Relaxed structures from a DFT study of Si on Ga's site at the As core of the 30° Shockley partial in GaAs (F-43m)

They can include metastable forms and reference structures, such as a clean host or a free molecule. Learned potentials proposed many of the starting structures, and made any amorphous part.

The defect in the dipole's cell (As288Ga287Si, charge +1), relaxed in r2SCAN:
576
Lattice="21.4436 -19.6645 0.9696 20.3312 19.6645 -0.8532 0 0 16.0337" pbc="T T T"
As 12.495 9.406 -0.359
Ga 28.72 10.201 -0.291
As 17.197 6.133 -0.183
As 24.151 6.119 -0.153
Ga 19.519 6.942 -0.151
Ga 26.456 6.927 -0.207
As 19.492 9.395 -0.163
As 26.423 9.381 -0.212
Ga 14.831 10.215 -0.233
Ga 21.808 10.207 -0.159
As 14.858 12.675 -0.206
Ga 24.119 13.477 -0.155
As 21.914 2.85 -0.072
Ga 17.265 3.684 -0.116
Ga 24.22 3.666 -0.098
As 21.81 12.663 -0.123
Ga 17.189 13.488 -0.132
As 24.159 15.933 -0.067
Ga 22.029 0.398 0.045
As 17.255 15.944 -0.046
Ga 19.584 16.779 -0.02
As 12.975 -0.45 0.148
Ga 15.228 0.419 0.056
Ga 26.862 -2.86 0.236
Ga 13 -2.899 0.306
As 29.295 -6.937 0.401
As 31.645 -3.587 0.394
Ga 10.715 -6.331 0.489
Ga 31.625 -6.068 0.495
As 10.728 -3.892 0.513
As 8.385 -7.026 0.583
Ga 6.116 -2.884 0.695
Ga 34.001 -2.808 0.86
As 6.139 -0.418 0.868
Ga 3.893 0.45 0.972
As 41.224 -0.422 1.1
Ga 38.933 0.413 1.16
As 4.218 2.889 1.205
As 34.164 -0.366 1.279
Ga 6.578 3.688 1.267
As 6.636 6.143 1.371
Ga 34.488 3.745 1.505
As 34.525 6.189 1.535
Ga 8.98 6.931 1.558
Ga 11.329 10.254 1.618
As 11.412 2.787 1.688
As 32.19 2.992 1.674
As 13.684 6.121 1.723
Ga 29.908 6.985 1.67
As 29.891 9.427 1.692
As 9.583 -0.67 1.8
Ga 13.738 3.663 1.8
Ga 27.68 3.672 1.849
As 27.621 6.129 1.789
Ga 16.016 6.941 1.806
As 16.001 9.398 1.785
As 22.968 9.394 1.841
Ga 18.327 10.211 1.838
Ga 25.279 10.204 1.802
As 25.275 12.667 1.831
As 18.437 2.859 1.911
As 25.382 2.852 1.909
Ga 20.751 3.673 1.92
As 20.684 6.126 1.862
Ga 22.997 6.938 1.852
As 18.342 12.668 1.874
Ga 20.661 13.487 1.892
As 23.22 -0.422 2.048
As 30.043 -0.411 1.954
Ga 25.522 0.399 2.008
As 20.714 15.943 1.976
Ga 23.026 16.78 1.956
As 16.284 -0.413 2.116
Ga 11.791 0.381 2.097
Ga 18.585 0.412 2.07
As 18.729 -16.788 2.208
Ga 21.039 -15.955 2.176
As 21.042 -3.686 2.19
Ga 16.425 -2.864 2.214
Ga 23.357 -2.872 2.192
As 21.104 -13.501 2.251
Ga 16.497 -12.672 2.312
Ga 23.423 -12.682 2.261
As 16.502 -10.221 2.334
As 23.448 -10.226 2.289
Ga 18.812 -9.406 2.29
Ga 25.773 -9.413 2.333
As 18.79 -6.953 2.273
As 25.767 -6.957 2.306
Ga 21.103 -6.138 2.257
As 14.13 -3.711 2.303
As 28.053 -3.68 2.284
Ga 30.374 -2.823 2.32
Ga 14.168 -6.167 2.35
Ga 28.094 -6.136 2.378
Si 9.557 -3.012 2.39
Ga 32.17 0.651 2.376
As 30.45 -10.259 2.485
Ga 11.878 -9.462 2.465
As 11.873 -7.013 2.493
As 32.795 -6.935 2.535
Ga 7.258 -6.227 2.607
As 7.309 -3.744 2.652
Ga 35.137 -6.15 2.757
As 35.193 -3.692 2.842
Ga 7.459 0.407 2.779
Ga 37.548 -2.889 2.937
As 2.828 -0.421 2.979
Ga 0.542 0.425 3.037
As 37.791 -0.436 3.147
Ga 35.507 0.366 3.244
As 7.8 2.819 3.257
As 35.616 2.856 3.46
Ga 10.172 3.587 3.617
As 10.163 6.07 3.595
Ga 33.378 6.983 3.561
As 12.496 9.404 3.65
Ga 31.083 3.841 3.689
As 31.05 6.257 3.679
Ga 12.494 6.931 3.701
Ga 28.736 10.206 3.717
As 14.93 2.857 3.848
As 28.841 2.857 3.841
As 17.192 6.127 3.827
Ga 26.465 6.941 3.798
As 19.493 9.395 3.843
As 26.431 9.396 3.796
Ga 14.828 10.22 3.777
Ga 21.811 10.21 3.849
As 14.849 12.682 3.805
As 21.919 2.853 3.934
Ga 17.259 3.675 3.895
Ga 24.222 3.668 3.908
As 24.159 6.123 3.853
Ga 19.516 6.94 3.858
As 21.822 12.668 3.882
Ga 17.181 13.489 3.881
Ga 24.134 13.485 3.856
As 24.199 15.946 3.915
Ga 22.065 0.402 4.043
Ga 28.914 0.376 3.979
As 17.238 15.944 3.973
Ga 19.564 16.777 3.994
As 19.769 -0.417 4.065
As 26.628 -0.425 4.057
Ga 15.077 0.419 4.092
As 22.181 -16.78 4.174
Ga 17.576 -15.964 4.231
Ga 24.507 -15.947 4.185
As 17.578 -3.69 4.218
As 24.53 -3.693 4.22
Ga 19.882 -2.868 4.186
As 12.748 -0.427 4.217
As 17.638 -13.505 4.299
As 24.581 -13.494 4.269
Ga 19.947 -12.683 4.264
Ga 26.913 -12.683 4.332
As 19.964 -10.226 4.292
Ga 22.281 -9.41 4.29
As 15.331 -6.966 4.341
As 22.265 -6.956 4.271
Ga 17.636 -6.142 4.279
Ga 24.587 -6.145 4.295
Ga 12.956 -2.867 4.274
Ga 26.85 -2.868 4.253
As 13.051 -10.243 4.439
As 26.95 -10.223 4.351
Ga 15.351 -9.416 4.351
As 29.299 -6.934 4.409
As 10.619 -3.645 4.439
As 31.661 -3.585 4.399
Ga 29.285 -9.406 4.461
Ga 10.663 -6.17 4.463
Ga 31.631 -6.067 4.501
As 8.382 -7.003 4.607
Ga 6.181 -2.883 4.739
As 6.4 -0.429 4.844
Ga 34.042 -2.846 4.854
Ga 4.069 0.426 4.946
Ga 32.256 0.647 4.86
As 41.151 -0.423 5.131
Ga 38.862 0.416 5.204
As 4.245 2.878 5.203
As 34.381 -0.432 5.275
Ga 6.594 3.677 5.26
As 6.646 6.137 5.363
Ga 34.51 3.751 5.485
As 34.534 6.193 5.545
As 32.228 2.972 5.638
Ga 8.986 6.931 5.559
Ga 11.33 10.256 5.625
As 11.389 2.792 5.72
As 13.68 6.117 5.736
Ga 29.903 6.998 5.709
As 29.889 9.439 5.714
Ga 13.73 3.656 5.82
Ga 27.671 3.678 5.827
As 27.617 6.136 5.797
Ga 16.013 6.939 5.815
As 16 9.396 5.79
As 22.96 9.385 5.849
Ga 18.328 10.209 5.844
Ga 25.268 10.191 5.813
As 25.255 12.643 5.849
As 30.244 -0.354 5.948
As 18.44 2.858 5.917
As 25.375 2.853 5.919
Ga 20.752 3.67 5.927
As 20.683 6.122 5.868
Ga 22.995 6.931 5.857
As 18.347 12.665 5.877
Ga 20.666 13.487 5.894
Ga 23.043 16.784 5.947
Ga 18.6 0.41 6.043
Ga 25.484 0.399 6.047
As 20.728 15.944 5.969
As 16.307 -0.418 6.065
As 23.193 -0.424 6.076
As 18.714 -16.785 6.222
Ga 21.028 -15.953 6.189
As 21.038 -3.687 6.205
Ga 16.402 -2.87 6.202
Ga 23.352 -2.874 6.204
As 21.099 -13.498 6.262
Ga 16.503 -12.667 6.319
Ga 23.418 -12.674 6.272
As 16.503 -10.217 6.348
As 23.449 -10.219 6.298
Ga 18.811 -9.404 6.302
Ga 25.776 -9.406 6.343
As 18.787 -6.952 6.288
As 25.775 -6.948 6.315
Ga 14.162 -6.161 6.341
Ga 21.1 -6.139 6.269
As 14.099 -3.708 6.274
As 28.076 -3.661 6.289
Ga 30.403 -2.786 6.319
Ga 11.63 0.399 6.286
Ga 11.871 -9.441 6.434
As 11.86 -6.989 6.429
Ga 28.105 -6.122 6.385
As 30.452 -10.259 6.49
As 32.792 -6.933 6.546
Ga 7.223 -6.223 6.638
Ga 9.497 -2.981 6.619
As 7.22 -3.781 6.719
Ga 35.132 -6.147 6.776
As 35.178 -3.689 6.878
As 2.867 -0.414 6.921
Ga 37.528 -2.877 6.958
Ga 0.575 0.424 6.995
Ga 7.346 0.453 6.967
As 37.706 -0.418 7.203
As 9.514 -0.596 7.257
Ga 35.41 0.444 7.335
As 7.757 2.866 7.291
As 35.599 2.903 7.482
Ga 10.15 3.612 7.637
As 10.156 6.087 7.608
Ga 33.368 6.996 7.565
Ga 31.086 3.724 7.674
As 31.069 6.178 7.676
Ga 12.491 6.938 7.71
As 12.497 9.409 7.657
Ga 28.72 10.217 7.729
As 28.814 2.882 7.838
As 17.198 6.135 7.834
Ga 26.457 6.93 7.81
As 26.425 9.384 7.806
Ga 14.832 10.217 7.784
As 14.859 12.677 7.811
Ga 29.001 0.437 7.912
As 21.913 2.849 7.945
As 14.951 2.857 7.855
Ga 17.266 3.685 7.9
Ga 24.219 3.666 7.918
As 24.151 6.119 7.864
Ga 19.519 6.942 7.866
As 19.49 9.395 7.853
Ga 21.806 10.206 7.858
As 21.806 12.661 7.893
Ga 17.191 13.489 7.884
Ga 24.113 13.476 7.866
As 24.138 15.931 7.94
As 26.7 -0.412 8.033
As 17.258 15.944 7.968
Ga 19.588 16.779 7.995
As 19.724 -0.416 8.083
Ga 15.22 0.421 8.073
Ga 22.028 0.398 8.063
As 22.191 -16.781 8.172
Ga 17.577 -15.958 8.248
Ga 24.517 -15.95 8.184
As 17.55 -3.684 8.223
As 24.539 -3.685 8.226
Ga 19.86 -2.867 8.192
As 12.973 -0.45 8.165
As 17.636 -13.5 8.311
As 24.586 -13.497 8.268
Ga 19.947 -12.68 8.276
Ga 26.92 -12.694 8.333
As 19.967 -10.224 8.302
Ga 22.283 -9.407 8.3
As 15.308 -6.957 8.35
As 22.27 -6.953 8.279
Ga 17.617 -6.138 8.288
Ga 24.592 -6.139 8.302
Ga 12.986 -2.909 8.302
Ga 26.861 -2.86 8.254
As 13.024 -10.214 8.442
As 26.952 -10.231 8.356
Ga 15.335 -9.411 8.359
As 29.296 -6.937 8.418
As 31.646 -3.587 8.411
Ga 29.285 -9.41 8.467
Ga 10.723 -6.302 8.483
Ga 31.625 -6.068 8.512
As 10.756 -3.891 8.469
As 8.391 -7.011 8.612
Ga 6.093 -2.894 8.742
Ga 34.003 -2.808 8.878
As 6.137 -0.422 8.887
Ga 3.899 0.45 8.989
As 41.225 -0.422 9.119
Ga 38.934 0.413 9.178
As 4.218 2.89 9.222
As 34.164 -0.366 9.296
Ga 6.576 3.696 9.286
As 6.636 6.15 9.387
Ga 34.487 3.75 9.522
As 34.522 6.196 9.553
Ga 8.981 6.934 9.576
Ga 11.33 10.256 9.635
As 11.429 2.814 9.704
As 32.19 2.993 9.691
As 13.691 6.134 9.74
Ga 29.907 6.99 9.687
As 29.89 9.432 9.708
As 9.584 -0.617 9.783
Ga 13.746 3.68 9.817
As 27.621 6.13 9.805
Ga 16.02 6.948 9.823
As 16.003 9.403 9.802
Ga 25.269 10.196 9.819
As 25.261 12.649 9.849
As 18.434 2.858 9.929
As 25.382 2.852 9.926
Ga 20.748 3.67 9.937
Ga 27.679 3.673 9.866
As 20.68 6.122 9.879
Ga 22.993 6.933 9.869
As 22.961 9.386 9.858
Ga 18.328 10.214 9.855
As 18.342 12.67 9.891
Ga 20.66 13.487 9.909
As 30.043 -0.411 9.97
Ga 25.521 0.399 10.025
As 20.712 15.943 9.993
Ga 23.023 16.778 9.974
As 16.278 -0.414 10.132
As 23.219 -0.422 10.065
Ga 11.766 0.403 10.096
Ga 18.578 0.41 10.087
As 18.729 -16.788 10.225
Ga 21.039 -15.955 10.193
As 21.035 -3.685 10.206
Ga 16.407 -2.865 10.232
Ga 23.352 -2.872 10.208
As 21.105 -13.501 10.268
Ga 16.495 -12.668 10.329
Ga 23.423 -12.682 10.279
As 23.449 -10.226 10.306
Ga 18.808 -9.404 10.307
Ga 25.774 -9.414 10.349
As 18.785 -6.951 10.29
As 25.768 -6.958 10.322
Ga 21.099 -6.137 10.273
As 14.112 -3.703 10.321
As 28.053 -3.68 10.301
Ga 30.375 -2.823 10.337
As 16.498 -10.216 10.351
Ga 14.154 -6.157 10.367
Ga 28.094 -6.136 10.395
Ga 9.552 -3.006 10.414
Ga 32.17 0.652 10.393
As 30.451 -10.256 10.502
Ga 11.872 -9.44 10.481
As 11.858 -6.994 10.508
As 32.796 -6.934 10.552
Ga 7.228 -6.205 10.628
As 7.252 -3.759 10.682
Ga 35.139 -6.149 10.774
Ga 7.496 0.422 10.77
As 35.196 -3.692 10.859
Ga 37.552 -2.889 10.954
As 2.835 -0.423 10.998
Ga 0.548 0.424 11.056
As 37.791 -0.435 11.165
Ga 35.507 0.366 11.261
As 7.795 2.833 11.276
As 35.616 2.857 11.475
Ga 10.168 3.592 11.627
As 10.165 6.074 11.613
Ga 33.375 6.993 11.579
Ga 31.083 3.843 11.705
As 31.049 6.259 11.694
Ga 12.494 6.934 11.718
As 12.497 9.407 11.667
Ga 28.733 10.214 11.732
As 17.191 6.126 11.844
Ga 26.464 6.941 11.815
As 26.43 9.394 11.812
Ga 14.829 10.222 11.794
As 14.85 12.684 11.823
As 14.928 2.856 11.864
As 28.841 2.858 11.857
Ga 17.256 3.673 11.913
Ga 24.221 3.667 11.925
As 24.159 6.121 11.87
Ga 19.514 6.938 11.875
As 19.491 9.393 11.861
Ga 21.808 10.208 11.866
As 21.817 12.666 11.9
Ga 17.182 13.49 11.899
Ga 24.128 13.486 11.869
As 24.182 15.946 11.944
Ga 28.914 0.376 11.996
As 21.917 2.852 11.951
As 17.24 15.945 11.993
Ga 19.568 16.777 12.015
As 19.766 -0.418 12.081
As 26.628 -0.424 12.073
Ga 15.061 0.415 12.105
Ga 22.063 0.401 12.06
As 22.182 -16.78 12.19
Ga 17.576 -15.963 12.247
Ga 24.508 -15.948 12.202
As 17.567 -3.689 12.237
As 24.529 -3.693 12.235
Ga 19.874 -2.869 12.203
As 12.733 -0.434 12.218
As 17.637 -13.504 12.314
As 24.582 -13.495 12.286
Ga 19.947 -12.682 12.28
Ga 26.913 -12.68 12.35
As 19.963 -10.225 12.308
Ga 22.28 -9.41 12.306
As 22.264 -6.956 12.286
Ga 17.629 -6.14 12.297
Ga 24.586 -6.146 12.311
Ga 12.939 -2.88 12.315
Ga 26.849 -2.869 12.269
As 26.95 -10.221 12.368
Ga 15.346 -9.411 12.368
As 15.323 -6.961 12.358
As 29.3 -6.933 12.426
As 31.662 -3.584 12.416
As 13.043 -10.231 12.457
Ga 29.285 -9.406 12.478
Ga 10.665 -6.146 12.501
Ga 31.631 -6.067 12.518
As 10.637 -3.665 12.516
As 8.382 -6.999 12.614
Ga 6.164 -2.897 12.727
As 6.424 -0.437 12.842
Ga 34.043 -2.846 12.87
Ga 32.256 0.647 12.876
Ga 4.092 0.422 12.959
As 41.155 -0.423 13.148
Ga 38.865 0.416 13.221
As 4.247 2.877 13.219
As 34.38 -0.432 13.291
Ga 6.591 3.683 13.274
As 6.646 6.142 13.383
Ga 34.51 3.751 13.5
As 34.534 6.193 13.558
Ga 8.986 6.932 13.576
Ga 11.33 10.257 13.643
As 11.383 2.784 13.735
As 32.228 2.973 13.654
Ga 29.903 6.997 13.724
As 29.889 9.437 13.726
Ga 13.725 3.651 13.834
Ga 27.671 3.678 13.844
As 13.677 6.113 13.753
As 27.616 6.135 13.814
Ga 16.011 6.936 13.832
As 15.999 9.395 13.808
Ga 25.267 10.189 13.827
As 18.438 2.857 13.934
As 25.375 2.853 13.936
Ga 20.751 3.669 13.944
As 20.681 6.121 13.885
Ga 22.994 6.93 13.874
As 22.959 9.383 13.866
Ga 18.327 10.208 13.862
As 25.253 12.641 13.861
As 18.346 12.665 13.896
Ga 20.665 13.487 13.913
As 30.244 -0.353 13.964
As 20.729 15.944 13.995
Ga 23.045 16.784 13.972
As 16.302 -0.42 14.078
As 23.193 -0.424 14.092
Ga 18.597 0.409 14.059
Ga 25.484 0.399 14.064
As 18.715 -16.786 14.238
Ga 21.029 -15.953 14.205
As 21.039 -3.687 14.22
Ga 16.403 -2.871 14.232
Ga 23.352 -2.874 14.22
As 21.099 -13.498 14.278
Ga 16.503 -12.667 14.334
Ga 23.418 -12.674 14.288
As 23.449 -10.219 14.314
Ga 18.811 -9.405 14.318
As 18.787 -6.952 14.303
As 25.776 -6.948 14.331
Ga 21.1 -6.139 14.285
As 14.1 -3.71 14.309
As 28.076 -3.661 14.305
Ga 30.403 -2.786 14.335
Ga 11.634 0.387 14.293
As 16.503 -10.217 14.363
Ga 25.776 -9.406 14.36
Ga 14.161 -6.163 14.366
Ga 28.105 -6.122 14.401
As 30.452 -10.258 14.508
Ga 11.87 -9.438 14.464
As 11.857 -6.986 14.461
As 32.792 -6.933 14.564
Ga 7.22 -6.227 14.638
Ga 9.502 -3.004 14.632
As 7.219 -3.784 14.717
Ga 35.132 -6.147 14.794
As 35.178 -3.689 14.895
As 2.874 -0.414 14.934
Ga 37.528 -2.877 14.975
Ga 0.58 0.424 15.011
Ga 7.351 0.444 14.975
As 37.706 -0.418 15.22
As 9.516 -0.625 15.291
As 7.756 2.859 15.302
Ga 35.41 0.444 15.351
As 35.599 2.902 15.497
Ga 10.143 3.606 15.648
As 10.154 6.082 15.625
Ga 33.371 6.988 15.582
Ga 31.086 3.722 15.691
As 31.069 6.176 15.692
Ga 12.489 6.934 15.727
Ga 29.001 0.436 15.929
As 14.949 2.853 15.871
As 28.813 2.881 15.855
As 26.7 -0.412 16.049
As 19.726 -0.416 16.098
As 22.191 -16.782 16.189
Ga 24.518 -15.951 16.199
As 17.563 -3.687 16.242
As 24.541 -3.685 16.242
Ga 19.87 -2.866 16.21
Ga 17.577 -15.959 16.264
As 17.637 -13.501 16.326
As 24.586 -13.498 16.285
Ga 19.947 -12.681 16.292
As 19.968 -10.225 16.317
Ga 22.284 -9.408 16.316
As 22.271 -6.953 16.295
Ga 17.624 -6.14 16.306
Ga 24.593 -6.139 16.318
Ga 26.919 -12.694 16.352
As 26.951 -10.231 16.375
Ga 15.339 -9.417 16.376
As 15.316 -6.963 16.366
As 13.029 -10.224 16.46
Ga 29.284 -9.41 16.485
